Relaxed structures from a DFT study of the aqueous cleavage of the Si-O bond of Si(OH)2-O in the ring Si(OH)2O(Si(OH)2O)3 (a cluster model of SiO2) by water; 3 further explicit waters

They can include metastable forms and fragments. Learned potentials proposed many of the starting structures.

The reactants' complex (16 H, 16 O and 4 Si atoms, singlet), relaxed in B3LYP-D4 in a continuum of water:
36
pbc="F F F"
O 0.309 -2.577 -0.046
Si 1.19 -1.594 0.902
O 1.967 -2.551 1.965
O 0.223 -0.553 1.705
Si -0.998 0.526 1.661
O -2.403 -0.209 1.999
O -0.728 1.738 2.725
O -1.012 1.253 0.21
Si -0.468 1.438 -1.315
O -1.096 0.303 -2.29
O -0.908 2.897 -1.891
O 1.15 1.291 -1.33
Si 2.535 0.741 -0.665
O 3.105 1.796 0.419
O 3.705 0.583 -1.786
O 2.229 -0.723 -0.001
O -3.325 -0.894 -1.627
O 1.383 3.351 1.743
O -2.417 -2.446 0.451
O 0.313 -2.048 -2.616
H -1.465 -2.64 0.28
H 2.429 -2.152 2.717
H -2.543 -1.074 1.535
H -0.712 1.552 3.677
H -1.984 -0.113 -2.05
H -0.588 3.698 -1.448
H 2.467 2.364 0.935
H 3.641 -0.132 -2.437
H -3.978 -0.286 -1.246
H -0.138 -1.172 -2.613
H 0.662 2.854 2.186
H 1.811 3.86 2.448
H -3.065 -1.492 -0.884
H -2.831 -3.29 0.688
H 0.341 -2.422 -1.042
H 1.204 -1.876 -2.958

The products' complex (16 H, 16 O and 4 Si atoms, singlet), relaxed in B3LYP-D4 in a continuum of water:
36
pbc="F F F"
O 0.166 -3.057 -1.053
Si 0.604 -1.813 -0.112
O 2.043 -2.156 0.596
O 0.879 -0.468 -0.961
Si 1.127 0.953 -1.674
O -0.141 1.114 -2.703
O 2.565 1.02 -2.439
O 1.17 2.156 -0.595
Si 0.719 2.757 0.858
O -0.881 3.004 0.966
O 1.18 1.69 2.009
O -2.813 -1.417 2.387
Si -1.55 -0.549 1.824
O -0.784 0.149 3.079
O -2.125 0.611 0.833
O -0.541 -1.532 1.001
O -2.532 0.041 -1.683
O 3.274 0.139 1.596
O -2.397 -2.762 -1.873
O 1.364 4.245 1.043
H -0.765 -3.045 -1.394
H 2.129 -2.939 1.16
H -0.215 1.912 -3.248
H 2.738 0.403 -3.167
H -1.446 2.192 0.921
H 1.989 1.117 1.85
H -0.017 0.724 2.833
H -2.308 0.385 -0.136
H -2.647 -2.181 2.959
H -2.492 -0.935 -1.795
H 2.932 -0.712 1.243
H 3.848 0.489 0.897
H -2.619 -3.114 -2.751
H -1.738 0.392 -2.14
H 2.319 4.363 0.938
H -3.034 -3.175 -1.268

An intermediate (16 H, 16 O and 4 Si atoms, singlet), relaxed in B3LYP-D4 in a continuum of water:
36
pbc="F F F"
O 0.209 -0.229 -3.269
Si -0.981 0.646 -2.61
O -1.729 1.351 -3.877
O -0.373 1.755 -1.575
Si -0.263 2.184 -0.002
O -1.563 3.078 0.42
O 1.094 3.068 0.232
O -0.13 0.875 0.913
Si -0.111 -0.721 1.344
O -0.466 -1.175 2.902
O 0.654 -1.785 0.289
O -1.702 -1.093 0.755
Si -2.755 -0.564 -0.331
O -3.888 -1.732 -0.482
O -3.43 0.888 0.082
O -2.047 -0.265 -1.772
O 2.975 -2.498 2.896
O 2.28 -0.712 -1.613
O 3.129 1.048 0.382
O 1.63 -0.368 2.043
H 1.01 -0.425 -2.711
H -2.582 1.787 -3.732
H -2.404 2.584 0.346
H 1.235 3.884 -0.271
H -1.375 -1.496 2.994
H 0.029 -2.308 -0.236
H -4.636 -1.583 -1.079
H -3.952 0.926 0.898
H 2.67 -3.297 2.435
H 2.814 -2.68 3.835
H 2.942 -1.334 -1.952
H 1.782 -1.2 -0.909
H 2.603 1.866 0.28
H 2.954 0.528 -0.435
H 2.138 -1.166 2.367
H 2.237 0.162 1.44

An intermediate (16 H, 16 O and 4 Si atoms, singlet), relaxed in B3LYP-D4 in a continuum of water:
36
pbc="F F F"
O 0.888 -3.183 -0.591
Si 1.972 -2.046 -0.157
O 3.45 -2.722 -0.048
O 1.511 -1.372 1.255
Si 0.681 -0.132 1.919
O -0.844 -0.707 2.13
O 1.377 0.303 3.335
O 0.716 1.163 0.977
Si -0.127 2.137 -0.1
O -1.644 1.573 -0.669
O 0.614 3.588 -0.507
O 0.587 1.35 -1.503
Si 1.394 0.211 -2.245
O 0.26 -0.593 -3.163
O 2.616 0.761 -3.188
O 2.125 -0.874 -1.272
O -1.988 -0.627 -1.807
O -1.63 -2.32 0.105
O -2.482 1.301 2.695
O -1.032 2.962 1.178
H -0.058 -2.996 -0.374
H 3.57 -3.503 0.512
H -1.527 -0.024 2.402
H 1.463 -0.361 4.035
H -2.401 1.86 -0.136
H 1.224 3.491 -1.252
H 0.533 -1.362 -3.687
H 2.425 1.476 -3.813
H -1.189 -0.72 -2.413
H -1.896 -1.333 -1.074
H -2.346 -2.937 0.326
H -1.454 -1.778 0.919
H -2.457 1.572 3.625
H -1.97 2 2.196
H -0.481 3.537 1.726
H -1.878 0.308 -1.337

An intermediate (16 H, 16 O and 4 Si atoms, singlet), relaxed in B3LYP-D4 in a continuum of water:
36
pbc="F F F"
O -1.039 2.187 -2.548
Si -0.321 0.769 -2.857
O 0.112 0.693 -4.428
O -1.326 -0.503 -2.645
Si -1.563 -1.695 -1.56
O -0.999 -3.044 -2.282
O -3.14 -1.831 -1.159
O -0.716 -1.325 -0.223
Si -0.959 -0.621 1.248
O -2.466 -1.393 1.508
O -0.091 -1.263 2.514
O 0.794 0.307 0.815
Si 1.767 0.174 -0.531
O 2.37 -1.319 -0.642
O 3.012 1.215 -0.326
O 0.964 0.58 -1.874
O 1.41 2.058 2.614
O -0.719 3.135 -0.087
O 2.082 -2.75 1.591
O -1.487 0.958 1.371
H -0.926 2.576 -1.632
H 0.579 1.447 -4.818
H -1.137 -3.899 -1.847
H -3.279 -1.707 -0.193
H -2.992 -1.129 2.277
H -0.617 -1.844 3.086
H 2.315 -1.899 0.17
H 2.854 2.163 -0.456
H 1.037 2.921 2.371
H 1.065 0.994 1.513
H 0.211 3.345 0.089
H 2.367 2.209 2.68
H 2.842 -2.672 2.189
H 1.357 -2.247 2.028
H -2.433 1.053 1.557
H -0.924 2.357 0.486

A reactant or product on its own (10 H, 13 O and 4 Si atoms, singlet), relaxed in B3LYP-D4 in a continuum of water:
27
pbc="F F F"
O -3.574 0.374 -1.966
Si -2.233 0.466 -1.046
O -2.575 0.806 0.531
O -1.348 1.615 -1.764
O -1.468 -0.965 -0.974
Si -0.294 -1.987 -0.541
O -0.94 -3.473 -0.647
O 1.037 -1.798 -1.485
O 0.225 -1.642 0.958
Si 0.455 -0.413 2.018
O 1.463 -0.859 3.21
O -0.966 0.065 2.642
O 1.166 0.803 1.208
Si 2.161 1.341 0.043
O 2.872 0.124 -0.762
O 1.163 2.252 -0.902
O 3.407 2.212 0.624
H -4.292 -0.219 -1.7
H -3.031 1.638 0.733
H -0.45 1.845 -1.424
H -0.391 -4.254 -0.477
H 0.977 -1.953 -2.441
H 1.198 -1.546 3.841
H -1.649 0.338 1.985
H 2.295 -0.601 -1.097
H 1.554 2.767 -1.626
H 3.236 3.061 1.059
